Relaxed crystal structures

MnV2O6 (I4/mmm), relaxed in r2SCAN+U:
{"group": "I4/mmm", "cell": {"a": 10.09, "c": 10.07}, "sites": [["Mn", "4d", 0, 0.5, 0.25], ["V", "8i", 0.2449, 0, 0], ["O", "8h", 0.1418, 0.1418, 0], ["O", "16n", 0, 0.3392, 0.1344]]}

MnV2O6 (I4/mmm), relaxed in PBE+U:
{"group": "I4/mmm", "cell": {"a": 10.188, "c": 10.239}, "sites": [["Mn", "4d", 0, 0.5, 0.25], ["V", "8i", 0.2444, 0, 0], ["O", "8h", 0.1415, 0.1415, 0], ["O", "16n", 0, 0.3386, 0.1331]]}

MnV2O6 (C2/m), relaxed in PBE+U:
{"group": "C2/m", "cell": {"a": 10.248, "b": 3.577, "c": 7.074, "beta": 99.21}, "sites": [["Mn", "2a", 0, 0, 0], ["V", "4i", 0.7461, 0, 0.3147], ["O", "4i", 0.8828, 0, 0.2209], ["O", "4i", 0.6141, 0, 0.136], ["O", "4i", 0.2306, 0, 0.3942]]}

MnMo2O7 (R-3m), relaxed in r2SCAN+U:
{"group": "R-3m", "cell": {"a": 5.858, "c": 22.173}, "sites": [["Mn", "3a", 0, 0, 0], ["Mo", "6c", 0, 0, 0.4152], ["O", "3b", 0, 0, 0.5], ["O", "18h", 0.1722, 0.3444, 0.0557]]}

MnV2O6 (I-42d), relaxed in r2SCAN+U:
{"group": "I-42d", "cell": {"a": 5.739, "c": 25.495}, "sites": [["Mn", "4a", 0, 0, 0], ["V", "8c", 0, 0, 0.3356], ["O", "8d", 0.5495, 0.25, 0.125], ["O", "16e", 0.2696, 0.0445, 0.048]]}

MnV2O6 (C2/m), relaxed in r2SCAN+U:
{"group": "C2/m", "cell": {"a": 10.741, "b": 11.011, "c": 6.55, "beta": 119.27}, "sites": [["Mn", "4i", 0.0919, 0, 0.2669], ["V", "4i", 0.2652, 0, 0.9075], ["V", "4g", 0, 0.2748, 0], ["O", "4i", 0.1337, 0, 0.9799], ["O", "4i", 0.1924, 0, 0.6203], ["O", "8j", 0.3735, 0.1287, 0.0257], ["O", "8j", 0.0801, 0.188, 0.234]]}

MnMoO4 (F-43m), relaxed in r2SCAN+U:
{"group": "F-43m", "cell": {"a": 8.706}, "sites": [["Mn", "4a", 0, 0, 0], ["Mo", "4c", 0.25, 0.25, 0.25], ["O", "16e", 0.133, 0.133, 0.133]]}

MnV2O6 (C2/m), relaxed in r2SCAN+U:
{"group": "C2/m", "cell": {"a": 10.808, "b": 10.867, "c": 6.258, "beta": 111.87}, "sites": [["Mn", "4i", 0.0631, 0, 0.3044], ["V", "4i", 0.2584, 0, -0.0765], ["V", "4g", 0, 0.2726, 0], ["O", "4i", 0.136, 0, 0.6588], ["O", "4i", 0.1856, 0, 0.1133], ["O", "8j", 0.3594, 0.1305, -0.0412], ["O", "8j", 0.0287, 0.1843, 0.2272]]}

MnV2O7 (R-3m), relaxed in r2SCAN+U:
{"group": "R-3m", "cell": {"a": 5.376, "c": 20.371}, "sites": [["Mn", "3a", 0, 0, 0], ["V", "6c", 0, 0, 0.4134], ["O", "3b", 0, 0, 0.5], ["O", "18h", 0.1624, 0.3248, 0.0536]]}

MnV2O7 (Cmmm), relaxed in r2SCAN+U:
{"group": "Cmmm", "cell": {"a": 6.861, "b": 14.799, "c": 7.678}, "sites": [["Mn", "4e", 0.25, 0.25, 0], ["V", "8n", 0, 0.3811, 0.2755], ["O", "4i", 0, 0.2151, 0], ["O", "4l", 0, 0.5, 0.2531], ["O", "4j", 0, 0.3543, 0.5], ["O", "16r", 0.3066, 0.1625, 0.178]]}

Mn2V4O13 (P-1), relaxed in r2SCAN+U:
{"group": "P-1", "cell": {"a": 5.152, "b": 7.412, "c": 9.609, "alpha": 81.02, "beta": 78.92, "gamma": 89.76}, "sites": [["Mn", "2i", 0.3276, 0.6613, 0.2878], ["V", "2i", 0.1519, 0.042, 0.8167], ["V", "2i", 0.1965, 0.6375, 0.6628], ["O", "1a", 0, 0, 0], ["O", "2i", 0.0242, 0.8082, 0.2705], ["O", "2i", 0.1105, 0.4511, 0.3293], ["O", "2i", 0.1642, 0.8379, 0.7497], ["O", "2i", 0.3458, 0.6932, 0.4939], ["O", "2i", 0.3751, 0.4821, 0.7515], ["O", "2i", 0.4595, 0.1261, 0.801]]}

Mn2V4O13 (C2), relaxed in r2SCAN+U:
{"group": "C2", "cell": {"a": 18.408, "b": 8.928, "c": 5.005, "beta": 96.95}, "sites": [["Mn", "4c", 0.1751, 0.0106, 0.5897], ["V", "4c", 0.2552, 0.8263, 0.0959], ["V", "4c", 0.0931, 0.1986, 1.0379], ["O", "4c", 0.2061, 0.8397, 0.7842], ["O", "4c", 0.228, 0.9571, 0.3079], ["O", "4c", 0.1055, 0.0519, 0.8425], ["O", "4c", 0.1209, 0.1528, 0.3594], ["O", "4c", 0.2528, 0.1557, 0.7858], ["O", "4c", 0.1479, 0.3423, 0.9412], ["O", "2a", 0, 0.2528, 0]]}

Mn2V4O13 (P-1), relaxed in r2SCAN+U:
{"group": "P-1", "cell": {"a": 5.297, "b": 6.576, "c": 8.134, "alpha": 96.19, "beta": 77.18, "gamma": 92.88}, "sites": [["Mn", "2i", 0.3538, 0.5003, 0.2085], ["V", "2i", 0.1327, 0.1833, 0.8589], ["V", "2i", 0.2162, 0.7581, 0.6371], ["O", "1a", 0, 0, 0], ["O", "2i", 0.0928, 0.6593, 0.1566], ["O", "2i", 0.101, 0.3142, 0.3065], ["O", "2i", 0.2331, 0.0388, 0.6676], ["O", "2i", 0.337, 0.6798, 0.4385], ["O", "2i", 0.3827, 0.6653, 0.7671], ["O", "2i", 0.3838, 0.3216, 0.9194]]}

Mn2V4O13 (C2/m), relaxed in r2SCAN+U:
{"group": "C2/m", "cell": {"a": 11.593, "b": 3.654, "c": 11.063, "beta": 100.23}, "sites": [["V", "4i", 0.3455, 0, 0.9664], ["V", "4i", 0.4107, 0, 0.342], ["Mn", "4i", 0.717, 0, 0.3805], ["O", "4i", 0.182, 0, 0.0015], ["O", "4i", 0.8808, 0, 0.3748], ["O", "4i", 0.2512, 0, 0.3995], ["O", "2b", 0.5, 0, 0], ["O", "4i", 0.3888, 0, 0.1947], ["O", "4i", 0.6758, 0, 0.1801], ["O", "4i", 0.5576, 0, 0.3954]]}

Mn2V4O13 (C2/m), relaxed in r2SCAN+U:
{"group": "C2/m", "cell": {"a": 11.418, "b": 3.647, "c": 11.35, "beta": 97.59}, "sites": [["V", "4i", 0.3558, 0, 0.0394], ["Mn", "4i", 0.404, 0, 0.3877], ["V", "4i", 0.6993, 0, 0.3414], ["O", "4i", 0.1813, 0, -0.0037], ["O", "4i", 0.872, 0, 0.3705], ["O", "4i", 0.2354, 0, 0.3809], ["O", "2b", 0.5, 0, 0], ["O", "4i", 0.3793, 0, 0.18], ["O", "4i", 0.661, 0, 0.2017], ["O", "4i", 0.5723, 0, 0.4135]]}
